Relaxed structures: Fm-3m Cu(110) on Pm-3m CsAu(110)

3 cells of Cu(110) on 1 of CsAu(110), with [1-1-2] along [001]; the film is strained by −3.7% and −3.7% in the plane and +3.9% along its normal. The learned potential PET-MAD placed the film on the substrate, for up to three pairs of terminations. DFT then relaxed up to 6 Å on each side of the interface, with the rest of the substrate held and the rest of the film rigid, and the same atoms of each slab alone.

The interface (Au8Cs8Cu30), relaxed in r2SCAN+rVV10:
46
Lattice="4.2097 0 0 0 5.9535 0 0 0 48" pbc="T T F"
Cs 0.002 2.978 6.608
Au 2.102 0.001 6.79
Au 2.101 2.978 9.566
Cs 4.209 0.001 9.662
Au 2.105 0 12.583
Cs 0 2.977 12.583
Cs 0 0 15.56
Au 2.105 2.977 15.56
Au 2.105 0 18.537
Cs 0 2.977 18.537
Cs 0 0 21.514
Au 2.105 2.977 21.514
Au 2.117 0.019 24.316
Cs 0.006 2.993 24.546
Cs 0.03 0.011 27.146
Au 2.14 2.985 28.267
Cu 0.036 2.986 29.774
Cu 2.806 1.009 29.893
Cu 1.476 4.962 29.893
Cu 0.715 0.998 31.112
Cu 2.141 2.986 31.123
Cu 3.568 4.973 31.112
Cu 0.037 2.986 32.415
Cu 2.837 1.002 32.453
Cu 1.447 4.97 32.453
Cu 0.736 1.002 33.74
Cu 2.142 2.986 33.744
Cu 3.549 4.97 33.74
Cu 2.843 1 35.05
Cu 0.038 2.986 35.038
Cu 1.443 4.972 35.05
Cu 0.74 1.002 36.352
Cu 2.143 2.986 36.352
Cu 3.546 4.971 36.352
Cu 2.844 1.002 37.64
Cu 0.038 2.987 37.64
Cu 1.441 4.971 37.64
Cu 0.74 1.004 38.926
Cu 2.143 2.989 38.926
Cu 3.546 4.973 38.926
Cu 2.843 1.003 40.249
Cu 0.037 2.987 40.249
Cu 1.44 4.972 40.249
Cu 0.737 1.002 41.467
Cu 2.141 2.987 41.467
Cu 3.544 4.971 41.467

The strained slab of Fm-3m Cu(110) alone (Cu30), relaxed in r2SCAN+rVV10:
30
Lattice="4.2097 0 0 0 5.9535 0 0 0 25.6" pbc="T T F"
Cu 2.85 1.001 6.988
Cu 0.044 2.985 6.988
Cu 1.447 4.97 6.988
Cu 0.745 1.001 8.202
Cu 2.149 2.985 8.202
Cu 3.552 4.97 8.202
Cu 2.85 1.001 9.553
Cu 0.044 2.985 9.553
Cu 1.447 4.97 9.553
Cu 0.746 1.001 10.845
Cu 2.149 2.985 10.845
Cu 3.552 4.97 10.845
Cu 2.851 1.001 12.151
Cu 0.044 2.985 12.151
Cu 1.448 4.97 12.151
Cu 0.746 1.001 13.445
Cu 2.149 2.985 13.445
Cu 3.553 4.97 13.445
Cu 2.851 1.001 14.733
Cu 0.044 2.985 14.733
Cu 1.448 4.97 14.733
Cu 0.746 1.003 16.019
Cu 2.15 2.987 16.019
Cu 3.553 4.972 16.019
Cu 2.85 1.002 17.342
Cu 0.043 2.986 17.342
Cu 1.447 4.97 17.342
Cu 0.744 1.001 18.56
Cu 2.147 2.986 18.56
Cu 3.55 4.97 18.56
